Relaxed surfaces of TePdKRbO5 (P21/m)

Miller indices refer to the conventional cell with roughly a = 6.0 Å, b = 7.7 Å, c = 6.4 Å, beta = 112.8°. A slab's termination, or an adsorbate's site, needn't be the most stable one. Unless it was free, the lattice is the bulk crystal's, which may come from another functional.

A (001) slab (4 K, 20 O, 4 Pd, 4 Rb and 4 Te atoms), relaxed in r2SCAN:
36
Lattice="5.9743 0 0 0 7.6521 0 0 0 27.2029" pbc="T T F"
K 3.082 5.739 8.222
Rb 2.651 1.913 8.257
O 4.515 3.938 9.347
O 4.515 7.54 9.347
O 1.443 4.125 9.379
O 1.443 7.354 9.379
O 0.208 1.913 10.158
Te 5.97 0.005 10.618
Te 5.97 3.821 10.618
Pd 2.983 0.003 10.681
Pd 2.983 3.823 10.681
O 5.785 5.739 11.089
O 4.569 0.307 11.919
O 4.569 3.519 11.919
O 1.4 0.131 11.959
O 1.4 3.695 11.959
Rb 3.385 5.739 13.278
K 2.956 1.913 13.369
K 0.417 5.739 13.834
Rb 5.962 1.913 13.925
O 1.972 3.957 15.244
O 1.972 7.521 15.244
O 4.778 4.133 15.284
O 4.778 7.346 15.284
O 3.563 1.913 16.114
Pd 0.39 3.829 16.522
Pd 0.39 7.649 16.522
Te 3.377 3.831 16.585
Te 3.377 7.647 16.585
O 3.165 5.739 17.045
O 1.93 0.299 17.823
O 1.93 3.527 17.823
O 4.832 0.112 17.856
O 4.832 3.714 17.856
Rb 0.722 5.739 18.946
K 0.291 1.913 18.981

A (010) slab (8 K, 40 O, 8 Pd, 8 Rb and 8 Te atoms), relaxed in r2SCAN with the first 30 atoms held:
72
Lattice="6.4687 0 0 -1.6634 10.9398 0 0 0 31.2042" pbc="T T F"
O 0.672 4.682 13.378
O 3.074 10.152 13.378
O 5.845 1.827 13.529
O 1.779 7.297 13.529
Te 0 0 13.689
Pd 1.201 2.735 13.689
Te 2.403 5.47 13.689
Pd 3.604 8.205 13.689
O 3.027 3.643 13.849
O -1.039 9.113 13.849
O 1.731 0.788 14
O 4.133 6.258 14
O 5.944 0.056 15.602
K 3.677 1.682 15.602
Rb 5.446 4.143 15.602
O 1.878 5.525 15.602
K -0.389 7.152 15.602
Rb 1.38 9.613 15.602
O 1.731 0.788 17.204
O 4.133 6.258 17.204
O 3.027 3.643 17.355
O -1.039 9.113 17.355
Te 0 0 17.515
Pd 1.201 2.735 17.515
Te 2.403 5.47 17.515
Pd 3.604 8.205 17.515
O 5.845 1.827 17.675
O 1.779 7.297 17.675
O 0.672 4.682 17.826
O 3.074 10.152 17.826
Rb 5.302 4.416 8.019
K 0.748 8.214 7.954
O 1.609 5.749 8.052
O 1.524 0.837 9.265
O -1.218 9.229 9.388
O 3.978 6.355 9.488
O 2.875 3.711 9.608
Pd 1.078 2.787 9.766
Te 2.222 5.538 9.795
Pd 3.477 8.278 9.774
Te 6.414 0.049 9.968
O 5.739 1.843 9.99
O 2.992 10.245 10.046
O 1.721 7.398 10.227
O 0.551 4.653 10.305
Rb 3.292 1.408 11.512
Rb -0.737 6.817 11.664
O -1.081 10.834 11.741
O 2.888 5.406 11.78
K 5.113 3.814 11.857
K 1.161 9.265 11.88
K 5.227 3.795 19.324
K 1.047 9.284 19.347
O -1.178 10.875 19.424
Rb 3.329 1.347 19.541
O 2.985 5.364 19.463
Rb -0.774 6.878 19.692
O 2.954 10.123 20.899
O 5.787 1.928 20.977
O 0.589 4.775 21.158
Te 2.348 5.519 21.236
O 1.673 7.313 21.214
Te 6.288 0.068 21.409
Pd 1.074 2.808 21.43
Pd 3.481 8.257 21.438
O -1.191 9.18 21.596
O 1.575 0.885 21.716
O 2.848 3.759 21.816
O 3.926 6.307 21.939
O 5.675 0.28 23.152
Rb 1.236 9.886 23.185
K 4.815 2.744 23.25

A (22-1) slab (10 K, 50 O, 10 Pd, 10 Rb and 10 Te atoms), relaxed in r2SCAN with the first 30 atoms held:
90
Lattice="9.7081 0 0 0.4747 11.8607 0 0 0 27.6572" pbc="T T F"
K 3.327 2.746 11.64
O 1.001 1.357 11.699
O 1.449 7.25 11.673
Rb 3.578 9.306 11.654
Te 0 0 12.653
Pd 4.854 0 12.653
Pd 0.237 5.93 12.653
Te 5.091 5.93 12.653
O 8.734 4.61 13.633
O 3.974 7.149 13.642
O 9.182 10.504 13.607
Rb 6.605 2.555 13.651
K 6.856 9.115 13.666
O 2.081 11.305 13.677
O 4.342 4.563 13.804
O 3.765 1.246 13.854
O 9.081 1.199 14.025
Rb 1.502 3.255 14.006
O 6.501 6.366 13.981
K 1.726 8.555 13.991
O 4.608 10.521 14.015
O 9.108 7.167 14.05
Pd 3.253 5.81 15.004
Te 8.107 5.81 15.004
Te 3.49 11.74 15.004
Pd 8.345 11.74 15.004
K 4.78 3.064 16.017
O 7.106 4.453 15.958
Rb 5.004 8.364 16.003
O 7.133 10.42 15.984
O 9.283 6.223 7
Te 7.525 6.066 7.457
Rb 0.5 3.577 8.018
K 0.704 8.497 8.047
Pd 9.016 0.122 8.617
O 1.409 10.96 8.629
Rb 4.87 2.77 8.709
O 7.583 4.74 8.818
O 7.382 7.408 8.792
O 2.534 4.93 8.925
K 5.373 9.146 8.957
O 5.68 11.743 9.029
O 7.566 1.358 9.118
O 2.237 1.772 9.291
O 8.193 10.634 9.302
O 2.783 7.627 9.443
Pd 1.486 0.285 10.009
Pd 6.72 6.035 10.221
Te 6.578 0.07 10.254
Te 2.26 6.081 10.326
K 8.513 3.214 11.066
O 0.966 4.833 11.134
Rb 8.755 8.693 11.195
O 5.586 1.354 11.32
O 3.712 5.439 11.336
O 1.109 10.685 11.289
O 5.798 7.296 11.475
O 6.369 10.581 11.471
O 8.089 0.504 11.608
O 6.193 4.719 11.629
O 1.898 1.122 15.979
O 9.721 5.216 15.96
O 2.737 10.406 16.145
O 2.255 7.032 16.216
O 4.463 0.294 16.296
O 7.039 1.104 16.441
O 7.567 6.977 16.443
K 9.299 2.567 16.529
O 2.62 4.573 16.452
Rb 9.772 9.264 16.541
Te 1.253 5.718 17.301
Te 6.549 11.556 17.392
Pd 6.637 5.575 17.542
Pd 1.996 11.744 17.608
O 5.445 10.112 18.194
O 0.688 7.159 18.316
O 0.786 1.252 18.549
O 0.807 4.377 18.461
O 7.996 11.116 18.482
O 5.196 0.764 18.801
O 5.767 4.121 18.75
O 2.516 10.39 18.828
Rb 3 2.939 18.997
K 7.869 8.519 18.989
O 5.977 6.761 19.124
K 3.241 7.903 19.101
Pd 4.157 11.364 19.057
Rb 7.91 1.801 19.47
Te 5.599 5.28 20.249
O 3.796 5.46 20.405

A (021) slab (8 K, 40 O, 8 Pd, 8 Rb and 8 Te atoms), relaxed in r2SCAN with the first 30 atoms held:
72
Lattice="5.9743 0 0 0.7714 14.1018 0 0 0 28.2093" pbc="T T F"
O 1.951 7.943 11.923
O 4.79 7.893 12.071
Rb 3.382 5.3 12.303
K 6.329 12.425 12.351
Pd 2.987 2.076 12.498
Te 5.974 2.076 12.498
Te 3.373 9.127 12.498
Pd 6.36 9.127 12.498
K 0.417 5.829 12.645
Rb 3.364 12.954 12.692
O 1.956 10.361 12.925
O 4.795 10.311 13.072
O 1.422 3.086 13.341
O 4.557 2.972 13.447
O 0.16 0.616 13.832
O 3.213 8.511 14.378
O 4.79 6.155 14.762
O 1.951 6.041 14.868
O 5.324 12.918 15.137
O 2.189 12.868 15.285
Rb 0.78 10.275 15.517
K 2.956 3.298 15.564
Te 0 0 15.712
Pd 2.987 0 15.712
Pd 0.386 7.051 15.712
Te 3.373 7.051 15.712
Rb 5.965 3.827 15.906
K 3.79 10.804 15.859
O 4.557 1.234 16.138
O 1.422 1.184 16.286
Rb 0.788 12.158 6.656
O 3.254 12.51 7.838
O 4.798 10.237 8.417
O 1.885 10.143 8.516
O 1.357 3.023 8.614
O 4.501 3.027 8.588
Pd 2.928 4.246 8.983
K 3.037 7.774 8.973
Te 3.349 11.263 9.224
K 2.949 0.638 9.314
Te 5.911 4.07 9.327
O 1.326 5.436 9.42
O 4.542 5.452 9.362
Pd 6.332 11.159 9.419
Rb 6.023 8.085 9.592
O 4.757 12.188 10.201
O 1.945 12.091 10.277
O 3.52 9.709 10.655
O 5.827 3.697 11.164
O 1.419 1.274 11.499
O 4.551 1.159 11.599
O 4.796 7.968 16.61
O 1.954 7.853 16.71
O 3.52 5.43 17.045
O 6.599 13.52 17.555
O 2.199 11.138 17.932
O 5.362 11.041 18.008
Rb 3.324 1.042 18.618
O 2.047 3.691 18.789
O 4.805 3.675 18.847
Pd 3.787 12.069 18.791
Te 3.436 5.057 18.882
K 6.398 8.489 18.896
Te 0.795 11.966 18.985
K 0.336 1.353 19.236
Pd 0.445 4.881 19.226
O 2.016 6.104 19.595
O 4.847 6.1 19.621
O 2.259 13.086 19.693
O 5.32 12.992 19.792
O 0.89 10.719 20.372
Rb 3.356 11.071 21.553

A (12-1) slab (16 K, 80 O, 16 Pd, 16 Rb and 16 Te atoms), relaxed in r2SCAN with the first 52 atoms held:
144
Lattice="12.9296 0 0 -0.9515 13.598 0 0 0 28.2199" pbc="T T F"
O 7.932 3.117 11.948
O 7.456 9.916 11.948
K 10.593 2.859 11.994
K 10.118 9.658 11.994
Rb 3.568 6.101 12.24
Rb 3.092 12.9 12.24
O 6.477 5.26 12.322
O 6.001 12.059 12.322
O 0.44 1.874 12.579
O -0.036 8.673 12.579
Te 0 0 12.8
Te 6.227 3.399 12.8
Te -0.476 6.799 12.8
Te 5.751 10.198 12.8
O 12.014 4.925 13.021
O 11.538 11.724 13.021
O 5.977 1.539 13.279
O 5.501 8.338 13.279
Rb 8.886 0.698 13.361
Rb 8.41 7.497 13.361
K 1.86 3.94 13.606
K 1.385 10.739 13.606
O 4.522 3.682 13.653
O 4.046 10.481 13.653
O 0.993 6.543 14.11
O 0.517 13.342 14.11
O 11.593 0.308 14.153
O 11.117 7.107 14.153
Pd 4.246 1.779 14.34
Pd 10.473 5.178 14.34
Pd 3.77 8.578 14.34
Pd 9.997 11.977 14.34
O 9.828 3.25 14.527
O 9.352 10.049 14.527
O 7.022 3.814 14.57
O 6.547 10.613 14.57
O 3.493 6.675 15.028
O 3.018 13.474 15.028
K 6.155 6.417 15.074
K 5.679 13.216 15.074
Rb 12.535 2.86 15.32
Rb 12.059 9.659 15.32
O 2.515 2.019 15.402
O 2.039 8.818 15.402
O 8.931 5.432 15.659
O 8.455 12.231 15.659
Te 2.264 0.158 15.88
Te 8.491 3.558 15.88
Te 1.789 6.957 15.88
Te 8.015 10.357 15.88
O 8.052 1.684 16.101
O 7.576 8.483 16.101
K 3.919 0.426 7.587
O 5.446 13.172 7.582
O 5.932 6.519 7.694
K 3.32 7.138 7.69
Rb 7.836 8.482 7.739
Pd 5.481 4.779 8.05
O 9.587 6.457 8.027
Pd 4.962 11.471 7.994
Rb 8.917 3.686 8.052
O 4.548 9.519 8.338
O 5.101 2.793 8.353
O 2.308 2.675 8.544
O 1.696 9.336 8.62
Pd 0.897 1.302 8.959
O 11.442 13.405 8.956
O 12.182 6.397 9.058
Pd 0.057 8.168 9.064
O 10.525 1.769 9.246
O 3.43 11.662 9.226
O 3.973 4.918 9.317
O 11.03 8.552 9.365
Te 10.337 6.683 9.694
Te 10.72 0.041 9.845
Te 3.835 3.039 9.772
Te 3.309 9.802 9.787
Rb -0.42 11.117 9.865
O 9.453 11.732 10.028
K 6.53 0.801 10.052
Rb 0.052 4.129 10.064
O 3.626 1.162 10.238
O 10.046 4.838 10.272
O 3.184 7.947 10.286
K 5.982 7.415 10.423
O 8.909 0.082 10.554
O 8.591 6.973 10.555
O 5.371 3.104 11.006
O 4.886 9.926 10.994
O 2.563 3.401 11.171
O 2.067 10.233 11.177
Pd 7.711 11.812 11.166
Pd 1.954 1.512 11.304
Pd 8.259 5.047 11.253
Pd 1.494 8.307 11.35
O 0.885 6.409 11.52
O 0.346 13.23 11.459
O 11.42 0.363 11.576
O 10.999 7.064 11.554
O 1.586 5.119 16.424
O 1.125 11.921 16.446
Rb 4.438 4.187 16.488
Rb 4.016 11.038 16.459
K 10.27 7.408 16.628
K 10.733 0.61 16.688
O 0.089 7.267 16.739
O 0.579 0.452 16.755
O 10.019 3.231 17.188
O 9.54 10.044 17.183
O 6.737 10.691 17.247
O 7.216 3.845 17.273
Pd 6.618 1.899 17.542
Pd -0.139 5.387 17.504
Pd 6.106 8.767 17.499
Pd -0.612 12.181 17.525
O 3.099 0.684 17.607
O 2.541 7.43 17.729
O 6.028 0.029 17.925
O 5.561 6.882 17.899
O 12.526 3.6 18.339
O 12.03 10.388 18.366
O 11.098 5.656 18.528
K 1.85 10.191 18.465
O 10.629 12.459 18.544
K 2.318 3.278 18.685
O 4.577 9.1 18.674
O 5.174 2.169 18.869
Te 10.636 3.78 18.903
Te 10.124 10.598 18.906
Te 4.371 0.382 18.975
Te 3.972 7.096 18.997
O 3.912 5.211 19.084
Rb 8.385 6.98 19.218
O 3.387 12.162 19.316
Rb 8.895 0.264 19.421
Rb -0.277 7.747 19.622
O 10.807 2.127 19.704
K 6.364 4.249 19.713
O 10.24 8.933 19.694
K 5.859 11.115 19.651
Rb 0.365 0.839 19.83
O 9.148 4.361 19.819
O 8.646 11.209 19.812
O 3.254 0.98 20.302

A (21-1) slab (8 K, 40 O, 8 Pd, 8 Rb and 8 Te atoms), relaxed in r2SCAN with the first 28 atoms held:
72
Lattice="10.0199 0 0 3.2188 9.7286 0 0 0 27.2243" pbc="T T F"
K 10.658 3.956 11.721
Rb 6.891 9.333 11.738
O 7.676 4.136 12.02
O 4.099 8.912 12.105
Pd 3.697 2.822 12.223
Te 10.317 7.686 12.223
O 6.515 6.46 12.342
O 9.739 1.507 12.427
K 6.757 1.687 12.726
Rb 3.723 6.039 12.708
O 11.439 9.07 13.097
O 10.842 6.35 13.525
O 8.962 8.17 13.505
Te 0 0 13.612
Pd 6.619 4.864 13.612
O 4.277 1.558 13.719
O 2.397 3.379 13.7
O 1.8 0.659 14.127
Rb 9.516 3.689 14.516
K 6.482 8.041 14.499
O 3.499 8.222 14.797
O 6.724 3.269 14.882
Te 2.922 2.043 15.001
Pd 9.541 6.907 15.001
O 9.14 0.816 15.12
O 5.563 5.592 15.205
Rb 6.348 0.396 15.486
K 2.581 5.773 15.503
O 10.786 9.717 8.057
Te 1.683 1.508 8.155
O 3.558 4.772 8.177
O 3.473 2.077 8.408
K 8.198 9.226 8.648
Rb 10.767 5.539 8.741
O 5.035 9.707 9.205
O 8.32 4.766 9.433
O 10.71 2.383 9.466
Te 4.236 3.727 9.509
K 4.384 7.226 9.531
Pd 11.175 8.694 9.536
Rb 7.755 2.229 9.62
O 7.028 7.233 9.843
O 5.584 4.906 10.017
O 4.902 2.285 10.61
O 2.959 4.076 10.815
Te 7.498 5.708 10.789
Pd 0.691 0.728 10.851
O 11.706 7.286 10.942
O 9.782 9.052 10.926
O 9.277 6.317 11.313
O 4.028 3.456 15.812
O 3.512 0.721 16.285
O 1.582 2.489 16.295
Te 5.806 4.078 16.361
O 10.198 5.742 16.457
O 8.318 7.404 16.484
Pd 12.535 8.947 16.508
O 7.634 4.655 16.984
O 3.086 7.481 17.426
O 6.043 2.501 17.475
O 8.134 0.067 17.606
K 9.117 2.448 17.687
Te 8.785 5.961 17.768
Pd 2.626 1.678 17.866
O 5.026 4.845 17.941
Rb 5.711 7.851 17.867
Pd 4.663 3.032 18.841
K 9.036 9.493 18.78
O 9.688 4.788 18.859
Rb 2.277 5.457 18.93
O 8.073 7.033 19.075
O 3.826 1.364 19.339

A (110) slab (6 K, 30 O, 6 Pd, 6 Rb and 6 Te atoms), relaxed in r2SCAN with the first 20 atoms held:
54
Lattice="6.4687 0 0 2.4026 9.4061 0 0 0 29.0139" pbc="T T F"
O 0.525 1.524 12.164
O 3.027 8.213 12.4
O 1.731 3.824 12.771
K 3.677 5.647 12.976
Te 6.469 3.113 13.231
Pd 7.67 7.816 13.231
K 2.792 0.578 13.487
O 4.738 2.402 13.691
O 5.845 7.418 14.063
O 5.944 4.701 14.299
O 1.731 6.43 14.635
O 0.624 2.18 14.811
Rb 3.043 3.897 15.423
Pd 5.267 1.522 15.456
Te 6.469 6.225 15.456
Rb 3.425 8.553 15.489
O 3.442 0.864 16.102
O 4.738 6.02 16.278
O 6.994 7.749 16.614
O 7.093 5.032 16.85
O 2.856 2.234 8.224
K 6.084 9.073 8.284
O 4.253 6.802 8.463
K 5.027 4.049 8.609
Te 2.439 6.402 8.767
Pd 1.241 1.719 8.934
O 7.098 5.444 9.296
O 5.859 1.254 9.654
O 8.287 7.959 9.76
O 1.714 0.208 10.166
O 2.968 5.284 10.265
Rb 5.487 7.084 10.905
Te 6.447 0.036 11.035
Rb 3.584 2.401 11.032
Pd 1.183 4.61 10.951
O 5.829 4.016 11.651
O 7.129 9.2 11.838
O 5.802 0.672 17.231
Te 6.5 9.319 17.64
K 1.22 2.507 17.678
Pd 5.276 4.718 17.735
O 4.755 8.604 18.135
K 2.461 6.644 18.303
O 3.489 4.299 18.49
O 3.555 1.444 18.791
O 5.721 3.433 19.155
O 7.08 8.406 19.237
Pd 5.293 7.687 19.815
Te 3.929 2.971 19.852
Rb 0.388 0.615 20.486
O 2.202 3.043 20.478
O 3.82 7.051 20.656
O 4.802 2.485 21.392
Rb 6.79 4.591 21.466

A (11-1) slab (6 K, 30 O, 6 Pd, 6 Rb and 6 Te atoms), relaxed in r2SCAN with the first 20 atoms held:
54
Lattice="6.8156 0 0 -2.9565 9.2469 0 0 0 28.8197" pbc="T T F"
O 3.459 4.78 12.246
O 3.501 7.446 12.277
O 4.977 0.463 12.633
Te 0 0 13.03
Pd -1.478 4.623 13.03
K 0.844 6.969 12.98
K 3.015 2.278 13.081
O -1.118 8.784 13.428
O 0.358 1.801 13.783
O 0.4 4.467 13.815
O 4.977 3.365 14.601
O 3.459 8.461 14.743
Rb 2.88 5.676 14.886
Te 0 3.166 15.178
Pd -1.478 7.79 15.178
Rb 3.935 0.656 15.471
O 0.4 7.119 15.613
O 1.839 2.968 15.756
O -0.4 1.865 16.542
O -0.358 4.531 16.574
O 0.712 7.9 8.066
K 0.025 5.289 8.422
K 0.825 0.871 8.46
O 1.937 3.294 8.538
Te 3.797 3.052 8.719
Pd 2.334 7.606 8.852
O 5.759 2.429 9.252
O 4.267 4.779 9.439
O 4.226 7.429 9.548
O 3.488 2.007 10.315
O 2.034 6.269 10.307
Rb -0.225 8.575 10.609
Pd 5.344 1.387 10.837
Te 3.888 6.106 10.906
Rb 0.913 3.615 11.109
O 0.411 0.769 11.315
O -1.102 5.886 11.467
O -1.86 6.775 16.903
Te -0.041 6.312 17.286
Pd 1.465 1.789 17.389
K 3.908 4.109 17.453
O 1.842 5.92 17.643
K 3.104 8.551 17.573
O 0.334 8.141 17.998
O 3.277 1.67 18.207
O 1.149 0.592 18.933
O -0.288 5.598 19.046
Te 3.014 0.138 19.42
Pd 1.637 5.2 19.471
Rb 5.907 2.712 19.682
O 4.8 0.249 19.884
O 3.286 4.732 20.079
Rb 3.771 7.579 20.894
O -0.558 8.584 20.932

A (11-1) slab (12 K, 60 O, 12 Pd, 12 Rb and 12 Te atoms), relaxed in r2SCAN with the first 40 atoms held:
108
Lattice="9.7081 0 0 4.1513 12.9837 0 0 0 28.7883" pbc="T T F"
Te 5.091 5.528 12.246
Pd 9.945 5.528 12.246
Te 7.167 12.02 12.246
Pd 12.021 12.02 12.246
Rb 1.502 2.544 12.538
Rb 3.578 9.036 12.538
O 8.734 3.943 12.681
O 10.81 10.434 12.681
O 4.342 3.837 12.824
O 6.418 10.329 12.824
O 6.501 5.453 13.641
O 3.974 6.305 13.61
O 8.576 11.944 13.641
O 6.05 12.797 13.61
O 9.108 6.174 13.996
O 11.184 12.666 13.996
K 4.78 1.637 14.344
K 6.856 8.129 14.344
K 9.358 0.998 14.444
Pd 3.253 4.563 14.394
Te 8.107 4.563 14.394
K 11.434 7.49 14.444
Pd 5.329 11.055 14.394
Te 10.183 11.055 14.394
O 7.106 2.953 14.792
O 9.182 9.445 14.792
O 9.714 3.674 15.147
O 11.789 10.166 15.147
O 2.532 2.822 15.178
O 4.608 9.313 15.178
O 2.164 5.29 15.965
O 4.239 11.782 15.965
O 7.48 5.184 16.107
O 9.556 11.676 16.107
Rb 2.928 0.091 16.25
Rb 5.004 6.583 16.25
Te 1.415 3.599 16.542
Pd 6.269 3.599 16.542
Te 3.49 10.091 16.542
Pd 8.345 10.091 16.542
Rb 6.206 10.45 6.908
Rb 4.888 4.664 7.986
Te 8.688 7.243 7.985
O 7.909 12.058 7.961
Pd 2.338 0.438 8.431
O 7.794 5.623 8.356
O 2.449 5.784 8.426
O 4.862 12.229 8.437
O 4.01 1.507 8.651
O 7.263 8.178 8.799
O 8.149 0.859 9.31
O 9.911 7.511 9.344
K 8.879 3.47 9.531
O 1.088 1.546 9.616
K 10.773 10.258 9.69
Pd 8.372 12.846 9.738
O 2.893 8.222 9.864
Pd 6.759 6.445 9.987
Te 9.619 0.034 10.06
Te 2.149 6.547 10.078
K 5.373 9.653 10.106
K 3.068 3.215 10.165
O 10.75 4.959 10.545
O 12.895 11.355 10.558
O 6.203 4.746 10.841
O 3.727 5.646 10.825
O 8.252 11.172 10.866
O 5.741 12.152 10.922
O 3.847 0.688 11.624
Rb 6.588 1.983 11.615
O 5.847 7.209 11.596
O 11.098 7.087 11.808
O 9.077 0.604 11.853
Rb 8.718 8.584 11.854
O 5.061 2.031 16.935
Rb 9.572 7.034 16.934
O 7.192 8.532 16.98
Rb 7.55 0.652 17.173
O 10.291 1.947 17.164
O 2.735 8.41 17.192
O 2.841 3.467 17.866
O 10.038 4.447 17.922
O 12.087 10.873 17.948
O 4.855 9.973 17.963
O 5.395 4.264 18.23
O 7.54 10.659 18.243
K 5.514 12.404 18.623
Te 4.52 2.601 18.729
K 3.209 5.966 18.683
Te 6.433 9.072 18.71
Pd 11.531 9.174 18.801
O 5.689 7.397 18.924
Pd 9.918 2.773 19.05
K 7.517 5.36 19.098
O 3.343 1.089 19.172
K 9.411 12.148 19.257
O 8.379 8.107 19.445
O 5.99 1.776 19.479
O 11.027 7.441 19.989
O 0.42 1.128 20.138
Pd 2.092 2.196 20.357
O 3.72 3.389 20.351
O 6.133 9.835 20.362
O 10.496 9.996 20.433
O 10.381 3.561 20.827
Te 9.602 8.375 20.804
Rb 3.694 10.954 20.802
Rb 2.375 5.169 21.88

A (320) slab (14 K, 70 O, 14 Pd, 14 Rb and 14 Te atoms), relaxed in r2SCAN with the first 46 atoms held:
126
Lattice="6.4687 0 0 -1.6634 25.4297 0 0 0 27.5594" pbc="T T F"
O 0.672 12.095 11.892
K 5.194 10.264 12.01
Pd 1.201 8.084 12.137
O 1.878 14.466 12.087
O 4.133 16.227 12.115
Pd 3.604 20.799 12.137
O 0.525 1.703 12.187
O 3.074 25.372 12.159
K 3.677 5.904 12.265
O 1.731 4.074 12.383
Rb -0.641 18.467 12.585
O 1.779 20.264 12.888
O -1.039 24.499 12.895
Te 0 3.454 12.96
O 5.845 7.838 13.026
O 3.027 12.073 13.033
Te 2.403 16.169 12.96
Rb 5.446 13.871 13.335
O 4.738 2.834 13.538
K 2.792 1.003 13.655
O 5.944 5.205 13.733
O 1.731 6.966 13.761
Pd 1.201 11.538 13.783
O 0.672 16.111 13.805
O 2.927 17.872 13.833
Pd 3.604 24.253 13.783
K -0.389 22.073 13.911
O 4.133 20.242 14.029
Rb 3.425 9.206 14.231
O -0.624 11.003 14.534
O 3.027 15.238 14.541
Te 0 6.908 14.606
Te 2.403 19.623 14.606
O 0.624 2.812 14.679
O 1.779 24.007 14.672
Rb 3.043 4.61 14.981
O 0.672 19.003 15.184
K 5.194 17.172 15.301
Pd 5.267 2.277 15.429
Pd 1.201 14.992 15.429
O 1.878 21.373 15.379
O 4.133 23.135 15.407
O 4.738 6.85 15.451
O 0.525 8.611 15.479
K 3.677 12.812 15.557
O 1.731 10.981 15.675
Rb 1.13 15.658 7.771
O 4.088 22.23 7.985
O 1.683 9.294 8.14
O 5.355 14.147 8.069
Te 4.572 18.511 8.099
K 4.502 3.444 8.233
K 2.053 23.721 8.363
O 0.484 3.676 8.602
Rb -0.34 11.33 8.742
O 2.823 18.036 8.652
Pd 3.762 13.82 8.925
Rb -0.373 7.205 9.01
O 4.306 9.161 9.143
O 5.277 17.145 9.187
O 5.144 19.848 9.222
Pd 0.924 1.91 9.266
O 0.15 22.276 9.277
O 1.866 13.427 9.604
Te 4.834 22.011 9.638
Te 2.578 9.329 9.737
O 5.661 1.011 9.785
O 2.917 4.68 9.768
K 1.2 19.797 10.081
O 1.616 0.241 10.288
O 3.108 21.397 10.344
O 4.302 23.797 10.323
Pd 1.193 4.283 10.356
O 2.939 11.072 10.423
Pd 3.494 17.057 10.371
O 0.782 9.196 10.582
K -0.258 15.107 10.577
O 4.157 13.346 10.812
Rb 3.602 2.286 11.085
O 5.822 4.027 11.242
Te 6.446 0.008 11.284
O 2.991 8.254 11.295
Te 2.384 12.746 11.339
O 1.771 17.067 11.36
O -1.104 21.346 11.434
Rb 1.359 23.246 11.564
Rb -0.683 25.349 16
O 0.715 5.923 16.126
O 3.488 1.838 16.221
Te 2.406 23.047 16.223
Te 0.013 10.402 16.276
O 3.022 19.021 16.342
O -0.527 14.8 16.352
Rb -1.177 20.816 16.654
K 2.522 7.897 16.989
O 4.817 9.729 16.998
O -0.567 12.123 16.984
O 1.732 13.917 16.974
O 0.644 23.095 17.048
Pd 1.226 18.639 17.103
O 2.962 24.711 17.174
O 5.732 1.791 17.284
Pd 5.68 6.397 17.364
K 1.222 3.294 17.479
Rb 3.372 16.004 17.809
O 2.89 22.108 17.833
Te 4.074 0.957 17.909
O 0.796 9.783 17.945
Te 0.035 13.722 17.96
O -0.641 18.182 18.005
O 2.279 0.88 18.343
Pd 5.776 8.536 18.4
O 4.33 7.172 18.606
Rb 3.233 11.718 18.75
O 4.834 13.995 18.671
Pd 1.019 22.013 18.663
O 0.724 15.736 18.808
O 0.371 6.879 18.934
O 1.807 18.295 19.09
O 0.903 12.916 19.334
K 3.748 20.129 19.343
K -1.282 24.516 19.304
Te 0.214 17.355 19.487
O -0.588 21.719 19.503
O 4.801 0.785 19.57
Rb 2.477 7.021 20.462
